Relaxed surfaces of FeCo3Al2 (P-3m1)

Miller indices refer to the conventional cell with roughly a = 4.0 Å, c = 4.9 Å. A slab's termination, or an adsorbate's site, needn't be the most stable one. Unless it was free, the lattice is the bulk crystal's, which may come from another functional.

A (01-12) slab (12 Al, 18 Co and 6 Fe atoms, net moment 34.5 μB), relaxed in r2SCAN+rVV10:
36
Lattice="3.9844 0 0 0 8.4627 0 0 0 24.1587" pbc="T T F"
Al 1.992 2.832 7.034
Al 1.992 8.449 7.049
Co 0 1.401 7.098
Co 0 4.243 7.062
Co 0 7.036 7.085
Fe 1.992 5.634 7.19
Co 1.992 1.396 9.088
Al 0 2.806 9.081
Co 1.992 4.224 9.095
Al 0 5.644 9.088
Co 1.992 7.067 9.072
Fe 0 8.462 9.056
Al 1.992 0.001 11.078
Co 0 1.41 11.057
Fe 1.992 2.808 11.081
Co 0 4.212 11.093
Al 1.992 5.633 11.1
Co 0 7.047 11.078
Co 1.992 1.395 13.08
Al 0 2.809 13.058
Co 1.992 4.23 13.066
Fe 0 5.633 13.078
Co 1.992 7.032 13.102
Al 0 8.441 13.081
Co 0 1.375 15.086
Al 1.992 2.798 15.07
Co 0 4.217 15.064
Al 1.992 5.636 15.078
Co 0 7.046 15.071
Fe 1.992 8.443 15.103
Fe 0 2.808 16.968
Co 1.992 1.406 17.074
Co 1.992 4.199 17.097
Al 0 5.61 17.125
Co 1.992 7.04 17.061
Al 0 8.456 17.11

A (11-20) slab (12 Al, 18 Co and 6 Fe atoms, net moment 34.6 μB), relaxed in r2SCAN+rVV10:
36
Lattice="4.898 0 0 0 6.9012 0 0 0 24.1011" pbc="T T F"
Al 3.267 1.164 7.036
Al 1.631 5.737 7.036
Co 0.793 1.163 7.066
Co 2.449 3.451 7.053
Co 4.105 5.738 7.066
Fe 0 3.451 7.16
Fe 0 0 9.03
Co 2.449 0 9.057
Al 1.634 2.292 9.063
Co 4.106 2.299 9.069
Co 0.792 4.602 9.069
Al 3.264 4.609 9.063
Co 0.796 1.149 11.05
Co 2.449 3.451 11.046
Co 4.102 5.753 11.05
Al 3.273 1.145 11.061
Fe 0 3.451 11.062
Al 1.624 5.756 11.061
Fe 0 0 13.039
Al 1.624 2.305 13.04
Al 3.273 4.596 13.04
Co 2.449 0 13.055
Co 4.102 2.302 13.051
Co 0.796 4.599 13.051
Co 0.792 1.152 15.032
Al 3.264 1.158 15.038
Co 2.449 3.451 15.044
Al 1.634 5.743 15.038
Co 4.106 5.75 15.032
Fe 0 3.451 15.071
Fe 0 0 16.941
Co 2.449 0 17.048
Co 4.105 2.287 17.035
Co 0.793 4.614 17.035
Al 1.631 2.287 17.065
Al 3.267 4.615 17.065

A (0001) slab (12 Al, 18 Co and 6 Fe atoms, net moment 34.3 μB), relaxed in r2SCAN+rVV10:
36
Lattice="3.9844 0 0 0 6.9012 0 0 0 28.8339" pbc="T T F"
Co 0 0.007 7.31
Al 1.992 5.541 7.84
Al 0 2.43 7.902
Co 1.992 1.063 8.606
Co 0 4.659 8.746
Fe 1.992 3.426 9.441
Fe 0 0.015 9.611
Co 0 2.315 10.312
Co 1.992 5.732 10.324
Al 1.992 1.146 11.121
Al 0 4.602 11.158
Co 1.992 3.441 11.931
Co 0 0.005 11.996
Al 0 2.305 12.797
Al 1.992 5.744 12.797
Co 1.992 1.149 13.616
Co 0 4.601 13.619
Fe 0 0.003 14.434
Fe 1.992 3.448 14.4
Co 0 2.301 15.218
Co 1.992 5.751 15.214
Al 1.992 1.145 16.037
Al 0 4.608 16.037
Co 1.992 3.445 16.838
Co 0 0.01 16.903
Al 0 2.304 17.713
Al 1.992 5.75 17.675
Co 1.992 1.135 18.521
Co 0 4.62 18.51
Fe 1.992 3.435 19.223
Fe 0 0.025 19.393
Co 1.992 5.692 20.088
Co 0 2.388 20.228
Al 1.992 1.02 20.931
Al 0 4.811 20.993
Co 1.992 3.444 21.524

A (10-10) slab (6 Al, 9 Co and 3 Fe atoms, net moment 18.8 μB), relaxed in r2SCAN+rVV10:
18
Lattice="3.9844 0 0 0 4.898 0 0 0 23.3416" pbc="T T F"
Al 0 1.416 7.026
Co 0 3.876 7.19
Co 1.992 2.532 8.056
Fe 1.992 0.033 8.203
Co 0 0.785 9.356
Al 0 3.244 9.426
Al 1.992 1.64 10.499
Co 1.992 4.115 10.505
Fe 0 0 11.671
Co 0 2.449 11.671
Co 1.992 0.783 12.837
Al 1.992 3.258 12.842
Al 0 1.654 13.916
Co 0 4.113 13.985
Fe 1.992 4.865 15.138
Co 1.992 2.366 15.285
Co 0 1.022 16.152
Al 0 3.482 16.316
